Relaxed structures: Ge/Si0.875Ge0.125 on Si0.875Ge0.125(001)

Each layer is strained to the substrate's lattice, and an alloy is one quasirandom cell.

A superlattice of the two layers (Ge53Si43), relaxed in r2SCAN:
96
Lattice="7.7202 0 0 0 7.7202 0 0 0 33.7365" pbc="T T T"
Ge 7.719 0.001 0.698
Ge 3.861 3.887 0.716
Ge 7.719 3.86 0.697
Ge 3.861 7.694 0.718
Ge 1.925 3.864 2.161
Ge 5.795 3.864 2.162
Ge 1.925 7.717 2.161
Ge 5.795 7.717 2.162
Ge 1.93 1.93 3.608
Ge 5.791 1.93 3.609
Ge 1.926 5.79 3.614
Ge 5.794 5.79 3.615
Ge 0 1.93 5.061
Ge 3.86 1.93 5.06
Ge 0 5.79 5.067
Ge 3.86 5.79 5.061
Ge 0 0.002 6.515
Ge 3.86 0.001 6.512
Ge 0 3.859 6.515
Ge 3.86 3.86 6.513
Ge 1.93 0.001 7.964
Ge 5.79 0.001 7.964
Ge 1.931 3.86 7.965
Ge 5.79 3.86 7.965
Ge 1.93 1.93 9.416
Ge 5.79 1.93 9.416
Ge 1.93 5.79 9.415
Ge 5.79 5.79 9.415
Ge 0 1.93 10.867
Ge 3.86 1.93 10.866
Ge 0 5.79 10.867
Ge 3.86 5.79 10.867
Ge 0 0 12.319
Ge 3.86 0.001 12.318
Ge 0 3.861 12.319
Ge 3.86 3.86 12.318
Ge 1.931 0.001 13.77
Ge 5.789 0.001 13.77
Ge 1.931 3.859 13.771
Ge 5.789 3.859 13.77
Ge 1.932 1.93 15.225
Ge 5.789 1.93 15.223
Ge 1.932 5.791 15.22
Ge 5.788 5.791 15.218
Ge 3.861 1.929 16.681
Ge 7.719 1.929 16.679
Ge 3.861 5.791 16.678
Ge 7.719 5.791 16.669
Si 3.863 3.861 18.075
Si 7.717 3.866 18.066
Si 3.861 7.719 18.078
Si 7.719 7.714 18.069
Si 1.927 3.866 19.407
Si 5.794 3.864 19.422
Si 1.927 7.714 19.417
Si 5.794 7.715 19.422
Si 1.906 1.935 20.746
Si 5.814 1.93 20.764
Si 1.929 5.784 20.777
Si 5.791 5.79 20.787
Si 0.01 1.934 22.13
Ge 3.851 1.934 22.131
Si 0.004 5.785 22.134
Si 3.856 5.785 22.141
Si 0.005 3.861 23.495
Si 3.855 3.879 23.522
Si 0.029 7.718 23.473
Si 3.831 7.699 23.5
Ge 5.797 0.017 24.847
Si 5.798 3.843 24.849
Si 1.923 3.866 24.871
Si 1.922 7.713 24.869
Si 1.907 1.93 26.212
Si 5.814 1.954 26.232
Si 1.926 5.789 26.239
Ge 5.793 5.763 26.262
Si 0.006 1.935 27.598
Ge 3.856 1.934 27.601
Si 0.029 5.787 27.622
Si 3.83 5.786 27.625
Si 0.004 0.001 28.956
Si 0.01 3.86 28.965
Si 3.85 3.88 28.993
Si 3.856 7.701 28.985
Si 1.922 3.863 30.337
Si 5.798 3.869 30.319
Si 1.922 7.717 30.327
Si 5.799 7.712 30.318
Si 1.903 1.928 31.669
Si 5.817 1.93 31.655
Si 1.923 5.792 31.692
Si 5.797 5.791 31.686
Ge 3.863 1.929 33.027
Si 7.717 1.929 33.033
Si 3.861 5.791 33.031
Si 7.719 5.791 33.041
